Relaxed structures from a DFT study of the solute W on the (111) surface of Cu (Fm-3m); unreconstructed, with the B step (close-packed, with a triangular microfacet), on the vicinal (332) surface with terraces 11.7 Å wide, one W per 7.6 Å of step

They can include metastable forms, forms that only their symmetry keeps from distorting, and reference structures, such as a clean host or a free molecule. Many lattices were held, and may come from another functional.

A slab (80 Cu and 1 W atoms), relaxed in PBEsol with the first 39 atoms held:
81
Lattice="7.5721 0 0 0 11.8387 0 0 0 23.9" pbc="T T F"
Cu 1.262 7.534 5.503
Cu 3.786 7.534 5.503
Cu 6.31 7.534 5.503
Cu 0 9.686 5.884
Cu 2.524 9.686 5.884
Cu 5.048 9.686 5.884
Cu 1.262 0 6.264
Cu 3.786 0 6.264
Cu 6.31 0 6.264
Cu 0 2.152 6.645
Cu 2.524 2.152 6.645
Cu 5.048 2.152 6.645
Cu 1.262 4.305 7.025
Cu 3.786 4.305 7.025
Cu 6.31 4.305 7.025
Cu 0 6.457 7.406
Cu 2.524 6.457 7.406
Cu 5.048 6.457 7.406
Cu 1.262 8.61 7.786
Cu 3.786 8.61 7.786
Cu 6.31 8.61 7.786
Cu 0 10.762 8.167
Cu 2.524 10.762 8.167
Cu 5.048 10.762 8.167
Cu 1.262 1.076 8.547
Cu 3.786 1.076 8.547
Cu 6.31 1.076 8.547
Cu 0 3.229 8.928
Cu 2.524 3.229 8.928
Cu 5.048 3.229 8.928
Cu 1.262 5.381 9.308
Cu 3.786 5.381 9.308
Cu 6.31 5.381 9.308
Cu 0 7.534 9.689
Cu 2.524 7.534 9.689
Cu 5.048 7.534 9.689
Cu 1.262 9.686 10.069
Cu 3.786 9.686 10.069
Cu 6.31 9.686 10.069
Cu 0 0.008 10.425
Cu 2.533 0.007 10.428
Cu 5.039 0.007 10.428
Cu 1.262 2.152 10.812
Cu 3.786 2.16 10.811
Cu 6.311 2.152 10.812
Cu 0 4.311 11.187
Cu 2.522 4.313 11.188
Cu 5.05 4.313 11.188
Cu 1.264 6.451 11.59
Cu 3.786 6.462 11.587
Cu 6.308 6.451 11.59
Cu 0 8.589 11.952
Cu 2.523 8.597 11.984
Cu 5.049 8.597 11.984
Cu 1.276 10.771 12.309
Cu 3.786 10.755 12.337
Cu 6.296 10.771 12.309
Cu 0 1.072 12.709
Cu 2.522 1.073 12.701
Cu 5.05 1.073 12.701
Cu 1.262 3.245 13.055
Cu 3.786 3.227 13.058
Cu 6.31 3.245 13.055
Cu 0 5.439 13.509
Cu 2.537 5.423 13.499
Cu 5.035 5.423 13.499
Cu 1.276 7.522 13.942
Cu 6.296 7.522 13.942
Cu 3.786 7.555 13.902
W 0 9.703 14.202
Cu 2.534 9.692 14.287
Cu 5.038 9.692 14.287
Cu 1.281 0.011 14.641
Cu 6.291 0.011 14.641
Cu 3.786 11.837 14.61
Cu 2.534 2.146 14.949
Cu 5.038 2.146 14.949
Cu 0 2.131 14.955
Cu 1.264 4.25 15.244
Cu 6.308 4.25 15.244
Cu 3.786 4.26 15.262

A slab (80 Cu and 1 W atoms), relaxed in PBEsol with the first 39 atoms held:
81
Lattice="7.5721 0 0 0 11.8387 0 0 0 23.9" pbc="T T F"
Cu 1.262 7.534 5.503
Cu 3.786 7.534 5.503
Cu 6.31 7.534 5.503
Cu 0 9.686 5.884
Cu 2.524 9.686 5.884
Cu 5.048 9.686 5.884
Cu 1.262 0 6.264
Cu 3.786 0 6.264
Cu 6.31 0 6.264
Cu 0 2.152 6.645
Cu 2.524 2.152 6.645
Cu 5.048 2.152 6.645
Cu 1.262 4.305 7.025
Cu 3.786 4.305 7.025
Cu 6.31 4.305 7.025
Cu 0 6.457 7.406
Cu 2.524 6.457 7.406
Cu 5.048 6.457 7.406
Cu 1.262 8.61 7.786
Cu 3.786 8.61 7.786
Cu 6.31 8.61 7.786
Cu 0 10.762 8.167
Cu 2.524 10.762 8.167
Cu 5.048 10.762 8.167
Cu 1.262 1.076 8.547
Cu 3.786 1.076 8.547
Cu 6.31 1.076 8.547
Cu 0 3.229 8.928
Cu 2.524 3.229 8.928
Cu 5.048 3.229 8.928
Cu 1.262 5.381 9.308
Cu 3.786 5.381 9.308
Cu 6.31 5.381 9.308
Cu 0 7.534 9.689
Cu 2.524 7.534 9.689
Cu 5.048 7.534 9.689
Cu 1.262 9.686 10.069
Cu 3.786 9.686 10.069
Cu 6.31 9.686 10.069
Cu 0 11.833 10.437
Cu 2.523 11.835 10.437
Cu 5.049 11.835 10.437
Cu 1.264 2.149 10.804
Cu 6.308 2.149 10.804
Cu 3.786 2.161 10.809
Cu 0 4.308 11.195
Cu 2.526 4.32 11.199
Cu 5.046 4.32 11.199
Cu 1.277 6.465 11.574
Cu 3.786 6.459 11.599
Cu 6.295 6.465 11.574
Cu 0 8.598 11.971
Cu 2.522 8.602 11.969
Cu 5.05 8.602 11.969
Cu 3.786 10.745 12.332
Cu 1.263 10.755 12.33
Cu 6.309 10.755 12.33
Cu 0 1.072 12.695
Cu 2.534 1.065 12.692
Cu 5.038 1.065 12.692
Cu 1.282 3.216 13.068
Cu 6.29 3.216 13.068
Cu 3.786 3.254 13.064
W 0 5.436 13.545
Cu 2.537 5.46 13.557
Cu 5.035 5.46 13.557
Cu 1.276 7.593 13.923
Cu 3.786 7.589 13.902
Cu 6.296 7.593 13.923
Cu 0 9.71 14.236
Cu 2.531 9.73 14.232
Cu 5.041 9.73 14.232
Cu 1.261 0.001 14.583
Cu 3.786 0.008 14.597
Cu 6.311 0.001 14.583
Cu 0 2.121 14.954
Cu 2.534 2.114 14.957
Cu 5.038 2.114 14.957
Cu 1.276 4.228 15.341
Cu 3.786 4.218 15.28
Cu 6.296 4.228 15.341

A slab (80 Cu and 1 W atoms, net moment 0.9 μB), relaxed in PBEsol with the first 39 atoms held:
81
Lattice="7.5721 0 0 0 11.8387 0 0 0 23.9" pbc="T T F"
Cu 1.262 7.534 5.503
Cu 3.786 7.534 5.503
Cu 6.31 7.534 5.503
Cu 0 9.686 5.884
Cu 2.524 9.686 5.884
Cu 5.048 9.686 5.884
Cu 1.262 0 6.264
Cu 3.786 0 6.264
Cu 6.31 0 6.264
Cu 0 2.152 6.645
Cu 2.524 2.152 6.645
Cu 5.048 2.152 6.645
Cu 1.262 4.305 7.025
Cu 3.786 4.305 7.025
Cu 6.31 4.305 7.025
Cu 0 6.457 7.406
Cu 2.524 6.457 7.406
Cu 5.048 6.457 7.406
Cu 1.262 8.61 7.786
Cu 3.786 8.61 7.786
Cu 6.31 8.61 7.786
Cu 0 10.762 8.167
Cu 2.524 10.762 8.167
Cu 5.048 10.762 8.167
Cu 1.262 1.076 8.547
Cu 3.786 1.076 8.547
Cu 6.31 1.076 8.547
Cu 0 3.229 8.928
Cu 2.524 3.229 8.928
Cu 5.048 3.229 8.928
Cu 1.262 5.381 9.308
Cu 3.786 5.381 9.308
Cu 6.31 5.381 9.308
Cu 0 7.534 9.689
Cu 2.524 7.534 9.689
Cu 5.048 7.534 9.689
Cu 1.262 9.686 10.069
Cu 3.786 9.686 10.069
Cu 6.31 9.686 10.069
Cu 0.001 0 10.438
Cu 2.523 0 10.438
Cu 5.048 0.003 10.441
Cu 1.262 2.154 10.801
Cu 3.786 2.157 10.813
Cu 6.31 2.157 10.813
Cu 2.529 4.321 11.184
Cu 5.048 4.318 11.195
Cu 7.567 4.321 11.184
Cu 1.262 6.457 11.58
Cu 3.795 6.465 11.577
Cu 6.301 6.465 11.577
Cu 0.004 8.596 11.967
Cu 2.52 8.596 11.967
Cu 5.048 8.605 11.969
Cu 1.262 10.758 12.331
Cu 3.783 10.759 12.327
Cu 6.313 10.759 12.327
Cu 2.525 1.077 12.7
Cu 5.048 1.081 12.711
Cu 7.571 1.077 12.7
Cu 1.262 3.248 13.041
Cu 3.789 3.251 13.064
Cu 6.307 3.251 13.064
Cu 2.54 5.465 13.508
Cu 5.048 5.452 13.525
Cu 7.556 5.465 13.508
Cu 1.262 7.568 13.914
Cu 3.785 7.576 13.878
Cu 6.311 7.576 13.878
Cu 0.002 9.708 14.224
Cu 2.522 9.708 14.224
Cu 5.048 9.696 14.223
Cu 1.262 11.834 14.597
Cu 3.792 11.822 14.59
Cu 6.304 11.822 14.59
Cu 2.53 2.11 14.977
Cu 5.048 2.114 14.973
Cu 7.567 2.11 14.977
Cu 3.801 4.243 15.293
Cu 6.295 4.243 15.293
W 1.262 4.262 15.274

A slab (81 Cu and 1 W atoms, net moment 1.3 μB), relaxed in PBEsol with the first 39 atoms held:
82
Lattice="7.5721 0 0 0 11.8387 0 0 0 23.9" pbc="T T F"
Cu 1.262 7.534 5.503
Cu 3.786 7.534 5.503
Cu 6.31 7.534 5.503
Cu 0 9.686 5.884
Cu 2.524 9.686 5.884
Cu 5.048 9.686 5.884
Cu 1.262 0 6.264
Cu 3.786 0 6.264
Cu 6.31 0 6.264
Cu 0 2.152 6.645
Cu 2.524 2.152 6.645
Cu 5.048 2.152 6.645
Cu 1.262 4.305 7.025
Cu 3.786 4.305 7.025
Cu 6.31 4.305 7.025
Cu 0 6.457 7.406
Cu 2.524 6.457 7.406
Cu 5.048 6.457 7.406
Cu 1.262 8.61 7.786
Cu 3.786 8.61 7.786
Cu 6.31 8.61 7.786
Cu 0 10.762 8.167
Cu 2.524 10.762 8.167
Cu 5.048 10.762 8.167
Cu 1.262 1.076 8.547
Cu 3.786 1.076 8.547
Cu 6.31 1.076 8.547
Cu 0 3.229 8.928
Cu 2.524 3.229 8.928
Cu 5.048 3.229 8.928
Cu 1.262 5.381 9.308
Cu 3.786 5.381 9.308
Cu 6.31 5.381 9.308
Cu 0 7.534 9.689
Cu 2.524 7.534 9.689
Cu 5.048 7.534 9.689
Cu 1.262 9.686 10.069
Cu 3.786 9.686 10.069
Cu 6.31 9.686 10.069
Cu 2.524 11.834 10.442
Cu 5.051 11.836 10.447
Cu 7.569 11.836 10.447
Cu 1.259 2.148 10.809
Cu 3.789 2.148 10.809
Cu 6.31 2.166 10.826
Cu 2.524 4.294 11.157
Cu 5.049 4.324 11.211
Cu 7.571 4.324 11.211
Cu 1.248 6.469 11.565
Cu 3.8 6.469 11.565
Cu 6.31 6.455 11.617
Cu 2.524 8.607 11.95
Cu 5.057 8.617 11.95
Cu 7.563 8.617 11.95
Cu 1.268 10.749 12.342
Cu 3.78 10.749 12.342
Cu 6.31 10.765 12.343
Cu 2.524 1.066 12.702
Cu 5.049 1.08 12.71
Cu 7.571 1.08 12.71
Cu 1.256 3.226 13.059
Cu 3.792 3.226 13.059
Cu 6.31 3.276 13.093
Cu 2.524 5.37 13.353
Cu 0.009 5.466 13.577
Cu 5.039 5.466 13.577
Cu 1.23 7.613 13.868
Cu 3.818 7.613 13.868
Cu 6.31 7.603 13.881
Cu 5.049 9.725 14.24
Cu 7.571 9.725 14.24
Cu 2.524 9.697 14.289
Cu 1.264 0.005 14.597
Cu 3.784 0.005 14.597
Cu 6.31 0 14.602
Cu 2.524 2.127 14.953
Cu 5.051 2.127 14.96
Cu 7.569 2.127 14.96
Cu 1.266 4.235 15.317
Cu 3.783 4.235 15.317
Cu 6.31 4.234 15.321
W 2.524 6.371 15.535

A slab (81 Cu and 1 W atoms, net moment 2.6 μB), relaxed in PBEsol with the first 39 atoms held:
82
Lattice="7.5721 0 0 0 11.8387 0 0 0 23.9" pbc="T T F"
Cu 1.262 7.534 5.503
Cu 3.786 7.534 5.503
Cu 6.31 7.534 5.503
Cu 0 9.686 5.884
Cu 2.524 9.686 5.884
Cu 5.048 9.686 5.884
Cu 1.262 0 6.264
Cu 3.786 0 6.264
Cu 6.31 0 6.264
Cu 0 2.152 6.645
Cu 2.524 2.152 6.645
Cu 5.048 2.152 6.645
Cu 1.262 4.305 7.025
Cu 3.786 4.305 7.025
Cu 6.31 4.305 7.025
Cu 0 6.457 7.406
Cu 2.524 6.457 7.406
Cu 5.048 6.457 7.406
Cu 1.262 8.61 7.786
Cu 3.786 8.61 7.786
Cu 6.31 8.61 7.786
Cu 0 10.762 8.167
Cu 2.524 10.762 8.167
Cu 5.048 10.762 8.167
Cu 1.262 1.076 8.547
Cu 3.786 1.076 8.547
Cu 6.31 1.076 8.547
Cu 0 3.229 8.928
Cu 2.524 3.229 8.928
Cu 5.048 3.229 8.928
Cu 1.262 5.381 9.308
Cu 3.786 5.381 9.308
Cu 6.31 5.381 9.308
Cu 0 7.534 9.689
Cu 2.524 7.534 9.689
Cu 5.048 7.534 9.689
Cu 1.262 9.686 10.069
Cu 3.786 9.686 10.069
Cu 6.31 9.686 10.069
Cu 0.002 0.016 10.425
Cu 2.522 0.016 10.425
Cu 5.048 0.023 10.412
Cu 1.262 2.16 10.821
Cu 3.782 2.157 10.822
Cu 6.314 2.157 10.822
Cu 0.002 4.323 11.195
Cu 2.522 4.323 11.195
Cu 5.048 4.314 11.191
Cu 1.262 6.467 11.616
Cu 3.787 6.455 11.596
Cu 6.309 6.455 11.596
Cu 0.003 8.587 11.949
Cu 2.521 8.587 11.949
Cu 5.048 8.601 11.984
Cu 1.262 10.768 12.292
Cu 3.806 10.795 12.273
Cu 6.29 10.795 12.273
Cu 0.015 1.059 12.726
Cu 2.509 1.059 12.726
Cu 5.048 1.086 12.715
Cu 1.262 3.247 13.064
Cu 3.779 3.251 13.06
Cu 6.317 3.251 13.06
Cu 5.048 5.441 13.512
Cu 0.012 5.461 13.524
Cu 2.512 5.461 13.524
Cu 3.788 7.549 13.913
Cu 6.308 7.549 13.913
Cu 1.262 7.63 14.052
Cu 2.658 9.728 14.103
Cu 7.438 9.728 14.103
Cu 5.048 9.72 14.212
Cu 3.79 0.011 14.617
Cu 6.306 0.011 14.617
Cu 1.262 11.747 14.734
Cu 0.013 2.122 14.957
Cu 2.511 2.122 14.957
Cu 5.048 2.138 14.952
Cu 1.262 4.248 15.261
Cu 3.782 4.243 15.251
Cu 6.314 4.243 15.251
W 1.262 9.433 15.987

A slab (81 Cu and 1 W atoms, net moment 2.8 μB), relaxed in PBEsol with the first 39 atoms held:
82
Lattice="7.5721 0 0 0 11.8387 0 0 0 23.9" pbc="T T F"
Cu 1.262 7.534 5.503
Cu 3.786 7.534 5.503
Cu 6.31 7.534 5.503
Cu 0 9.686 5.884
Cu 2.524 9.686 5.884
Cu 5.048 9.686 5.884
Cu 1.262 0 6.264
Cu 3.786 0 6.264
Cu 6.31 0 6.264
Cu 0 2.152 6.645
Cu 2.524 2.152 6.645
Cu 5.048 2.152 6.645
Cu 1.262 4.305 7.025
Cu 3.786 4.305 7.025
Cu 6.31 4.305 7.025
Cu 0 6.457 7.406
Cu 2.524 6.457 7.406
Cu 5.048 6.457 7.406
Cu 1.262 8.61 7.786
Cu 3.786 8.61 7.786
Cu 6.31 8.61 7.786
Cu 0 10.762 8.167
Cu 2.524 10.762 8.167
Cu 5.048 10.762 8.167
Cu 1.262 1.076 8.547
Cu 3.786 1.076 8.547
Cu 6.31 1.076 8.547
Cu 0 3.229 8.928
Cu 2.524 3.229 8.928
Cu 5.048 3.229 8.928
Cu 1.262 5.381 9.308
Cu 3.786 5.381 9.308
Cu 6.31 5.381 9.308
Cu 0 7.534 9.689
Cu 2.524 7.534 9.689
Cu 5.048 7.534 9.689
Cu 1.262 9.686 10.069
Cu 3.786 9.686 10.069
Cu 6.31 9.686 10.069
Cu 0 0.002 10.423
Cu 2.528 11.834 10.438
Cu 5.044 11.834 10.438
Cu 1.263 2.156 10.804
Cu 3.786 2.161 10.798
Cu 6.309 2.156 10.804
Cu 0 4.308 11.191
Cu 2.523 4.311 11.193
Cu 5.049 4.311 11.193
Cu 1.264 6.448 11.584
Cu 6.308 6.448 11.584
Cu 3.786 6.456 11.587
Cu 0 8.586 11.941
Cu 2.521 8.605 11.984
Cu 5.051 8.605 11.984
Cu 1.264 10.758 12.314
Cu 6.308 10.758 12.314
Cu 3.786 10.742 12.371
Cu 0 1.074 12.681
Cu 2.536 1.084 12.676
Cu 5.036 1.084 12.676
Cu 1.254 3.225 13.067
Cu 3.786 3.25 13.057
Cu 6.318 3.225 13.067
Cu 0 5.422 13.501
Cu 2.524 5.437 13.508
Cu 5.048 5.437 13.508
Cu 1.265 7.536 13.877
Cu 6.307 7.536 13.877
Cu 3.786 7.572 13.885
Cu 0 9.631 14.174
Cu 2.501 9.697 14.308
Cu 5.071 9.697 14.308
Cu 1.33 0.041 14.564
Cu 3.786 0.01 14.602
Cu 6.242 0.041 14.564
Cu 0 2.079 15.028
Cu 2.534 2.148 14.951
Cu 5.038 2.148 14.951
Cu 1.256 4.235 15.252
Cu 6.316 4.235 15.252
Cu 3.786 4.257 15.255
W 0 10.818 16.272
